Relaxed structures from a DFT study of these cases:
- bulk polar (Pca21) HfO2; stress-free
- bulk NiAs-type MoN; stress-free
- a shorted capacitor of polar (Pca21) HfO2 (111) between Mo-ended MoN(0001) electrodes; 6 cation planes thick, NiAs-type MoN strained to fit the film, abrupt single-domain model

They can include metastable forms, forms that only their symmetry keeps from distorting, and reference structures, such as a clean host or a free molecule. Many lattices were held, and may come from another functional. Learned potentials proposed many of the starting structures, and made any amorphous part.

A periodic stack of film and electrode (24 Hf, 35 Mo, 28 N and 48 O atoms), relaxed in r2SCAN+rVV10 with its third lattice vector free:
135
Lattice="-3.4706 6.1986 0 -7.2375 0 0 -0.6606 -2.8762 32.0574" pbc="T T T"
Hf -8.92 3.167 0.208
O -3.594 1.947 0.575
O -8.991 5.529 0.938
O -6.859 2.764 0.996
O -0.667 0.385 1.761
O -4.583 3.75 1.964
O -3.309 -0.023 2.107
O -9.089 3.224 2.287
Hf -3.559 2.03 2.787
O -5.458 1.16 2.898
Hf -7.268 2.066 2.918
Hf -8.626 5.271 3
Hf -5.143 5.316 3.121
O -6.927 4.07 3.522
O -1.771 1.225 3.853
O -3.192 5.07 3.921
O -4.099 2.547 4.677
O -4.564 -0.39 4.966
O -6.826 2.099 5.099
O -5.326 5.311 5.252
O -8.945 3.27 5.741
Hf -7.002 4.119 5.749
Hf -1.402 1.163 5.937
Hf -3.503 4.201 5.853
Hf -5.142 1.239 6.034
O -6.921 -0.007 6.469
O -5.213 3.32 6.792
O -3.204 0.989 6.859
O -7.566 4.627 7.634
O -8.051 1.725 7.902
O -3.048 4.206 8.025
O -5.328 1.216 8.174
Hf -7.003 0.034 8.684
O -5.177 5.378 8.656
Hf -3.507 0.108 8.785
Hf -4.87 3.271 8.871
Hf -8.614 3.345 8.982
O -3.162 2.099 9.412
O -5.217 -0.765 9.74
O -6.668 3.09 9.801
O -7.585 0.555 10.56
O -4.27 3.846 10.822
O -3.046 0.107 10.951
O -8.793 3.326 11.117
O -5.176 1.286 11.602
Hf -3.242 2.142 11.614
Hf -6.982 2.214 11.716
Hf -4.848 -0.828 11.811
Hf -1.371 -0.75 11.922
O -6.606 4.198 12.358
O -6.653 -0.95 12.712
O -8.715 1.347 12.679
O -3.876 2.722 13.466
O -4.148 -0.186 13.755
O -6.526 2.204 13.901
O -1.54 -0.756 14.069
O -8.605 3.485 14.418
Hf -10.439 4.297 14.646
Hf -6.714 4.268 14.595
Hf -8.24 1.261 14.729
Hf -4.85 1.345 14.799
O -6.544 0.066 15.167
O -5.007 3.512 15.745
O -2.885 1.721 15.797
Mo -6.581 -0.171 17.317
Mo -1.956 -1.158 17.464
Mo -3.916 0.672 17.466
Mo -8.67 1.556 17.515
Mo -5.988 2.505 17.46
Mo -3.374 3.311 17.495
Mo -8.032 4.233 17.458
N -7.6 -1.345 18.813
N -5.062 -0.457 18.816
N -7.056 1.292 18.808
N -2.413 0.354 18.89
N -4.462 2.156 18.913
N -9.102 3.08 18.903
N -6.488 3.956 18.884
Mo -1.933 -1.091 20.402
Mo -6.597 -0.21 20.352
Mo -4.003 0.639 20.388
Mo -8.591 1.539 20.4
Mo -6.02 2.431 20.388
Mo -3.392 3.37 20.392
Mo -8.031 4.233 20.378
N -6.103 -1.688 21.845
N -3.487 -0.82 21.847
N -5.532 0.954 21.834
N -2.92 1.845 21.813
N -7.563 2.735 21.826
N -4.942 3.608 21.841
N -8.12 0.071 21.854
Mo -4.564 -1.988 23.318
Mo -1.956 -1.095 23.332
Mo -6.583 -0.2 23.315
Mo -3.972 0.69 23.32
Mo -8.608 1.577 23.328
Mo -6.01 2.457 23.324
Mo -10.636 3.327 23.315
N -7.647 -1.367 24.824
N -5.03 -0.487 24.816
N -2.437 0.405 24.805
N -7.074 1.302 24.789
N -4.48 2.159 24.792
N -9.1 3.058 24.829
N -6.472 3.936 24.797
Mo -4.526 -1.98 26.241
Mo -6.585 -0.158 26.232
Mo -10.676 3.309 26.228
Mo -1.97 -1.082 26.273
Mo -3.978 0.685 26.28
Mo -8.613 1.56 26.263
Mo -6.017 2.451 26.28
N -6.096 -1.692 27.646
N -3.494 -0.778 27.848
N -8.151 0.045 27.795
N -5.514 0.991 27.837
N -10.138 1.817 27.795
N -7.537 2.718 27.823
N -4.989 3.6 27.815
Mo -6.559 -0.268 29.128
Mo -10.578 3.388 29.067
Mo -4.629 -1.932 29.162
Mo -1.975 -1.125 29.242
Mo -8.575 1.529 29.191
Mo -3.975 0.762 29.274
Mo -6.03 2.457 29.295
O -6.199 -1.759 30.887
O -8.439 1.505 31.207
O -1.78 -1.331 31.318
O -3.957 1.238 31.425
O -6.083 2.392 31.641
Hf -4.16 3.265 31.942
Hf -5.82 0.308 32.01
Hf -7.9 3.299 31.988
